Relaxed surfaces of Zr12Na3O8C8 (R-3m)

Miller indices refer to the conventional cell with roughly a = 6.5 Å, c = 32.7 Å. A slab's termination, or an adsorbate's site, needn't be the most stable one. Unless it was free, the lattice is the bulk crystal's, which may come from another functional.

A (0001) slab with H added as an adsorbate (16 C, 1 H, 6 Na, 16 O and 24 Zr atoms), relaxed in RPBE with the first 35 atoms held:
63
Lattice="6.6115 0 0 0 11.4514 0 0 0 26.2093" pbc="T T F"
Na 3.485 0.004 6.448
Na 1.54 2.958 6.474
Na 1.599 8.473 6.474
O 3.248 1.881 7.92
O 1.712 10.456 7.926
O 0.039 1.936 8.009
O 1.649 4.72 8.008
O 0.039 7.663 7.999
O 3.255 7.657 8.002
O 4.93 10.531 8.013
O 4.958 4.772 8.069
Zr 4.982 0.961 9.143
Zr 3.32 3.83 9.126
Zr 6.59 3.827 9.141
Zr 1.652 6.659 9.142
Zr 4.956 6.675 9.064
Zr 6.594 9.548 9.13
Zr 1.646 0.954 9.155
Zr 3.313 9.534 9.164
C 6.608 0.001 10.442
C 3.309 5.726 10.437
C 6.605 5.735 10.446
C 4.966 8.589 10.441
C 3.309 0.004 10.456
C 1.657 2.854 10.458
C 4.955 2.863 10.451
C 1.647 8.586 10.457
Zr 4.957 4.774 11.849
Zr 0.002 1.909 11.855
Zr 3.305 1.909 11.855
Zr 1.652 4.77 11.853
Zr 3.309 7.634 11.855
Zr 6.61 7.634 11.855
Zr 1.652 10.498 11.856
Zr 4.957 10.494 11.86
C 1.656 0.965 13.248
C 3.306 3.818 13.242
C 1.647 6.686 13.243
C 4.958 0.955 13.25
C -0.001 3.821 13.256
C 4.962 6.684 13.263
C 3.308 9.541 13.268
C 6.605 9.537 13.262
Zr 1.649 2.864 14.563
Zr 4.975 2.851 14.565
Zr 3.313 5.721 14.563
Zr 6.596 5.713 14.578
Zr 1.654 8.609 14.574
Zr 4.957 8.59 14.648
Zr 3.314 11.448 14.606
Zr 6.603 11.446 14.598
O 4.959 10.499 15.63
O 0.031 1.9 15.672
O 3.284 1.937 15.7
O 4.924 4.741 15.689
O 1.684 4.834 15.727
O 0.04 7.609 15.706
O 3.253 7.614 15.702
O 1.651 10.557 15.683
Na 1.6 6.733 17.25
Na 1.528 1.174 17.504
Na 3.641 3.579 17.479
H 2.293 2.698 18.845

A (0001) slab (16 C, 6 Na, 16 O and 24 Zr atoms), relaxed in RPBE with the first 35 atoms held:
62
Lattice="6.6115 0 0 0 11.4514 0 0 0 26.2093" pbc="T T F"
Na 3.485 0.004 6.448
Na 1.54 2.958 6.474
Na 1.599 8.473 6.474
O 3.248 1.881 7.92
O 1.712 10.456 7.926
O 0.039 1.936 8.009
O 1.649 4.72 8.008
O 0.039 7.663 7.999
O 3.255 7.657 8.002
O 4.93 10.531 8.013
O 4.958 4.772 8.069
Zr 4.982 0.961 9.143
Zr 3.32 3.83 9.126
Zr 6.59 3.827 9.141
Zr 1.652 6.659 9.142
Zr 4.956 6.675 9.064
Zr 6.594 9.548 9.13
Zr 1.646 0.954 9.155
Zr 3.313 9.534 9.164
C 6.608 0.001 10.442
C 3.309 5.726 10.437
C 6.605 5.735 10.446
C 4.966 8.589 10.441
C 3.309 0.004 10.456
C 1.657 2.854 10.458
C 4.955 2.863 10.451
C 1.647 8.586 10.457
Zr 4.957 4.774 11.849
Zr 0.002 1.909 11.855
Zr 3.305 1.909 11.855
Zr 1.652 4.77 11.853
Zr 3.309 7.634 11.855
Zr 6.61 7.634 11.855
Zr 1.652 10.498 11.856
Zr 4.957 10.494 11.86
C 1.647 6.686 13.25
C 1.656 0.964 13.251
C 4.955 0.956 13.258
C 3.308 3.817 13.251
C 6.608 3.819 13.266
C 4.965 6.684 13.268
C 3.309 9.544 13.27
C 6.605 9.537 13.263
Zr 3.312 5.728 14.545
Zr 4.982 2.847 14.569
Zr 1.647 2.856 14.553
Zr 6.594 5.712 14.583
Zr 1.652 8.604 14.567
Zr 3.319 11.434 14.583
Zr 6.591 11.436 14.567
Zr 4.956 8.586 14.65
O 4.957 10.499 15.639
O 0.038 1.889 15.698
O 4.931 4.747 15.694
O 0.038 7.614 15.708
O 3.255 7.62 15.704
O 1.649 10.556 15.702
O 3.25 1.948 15.785
O 1.708 4.825 15.777
Na 1.538 0.865 17.245
Na 1.595 6.806 17.248
Na 3.495 3.821 17.276
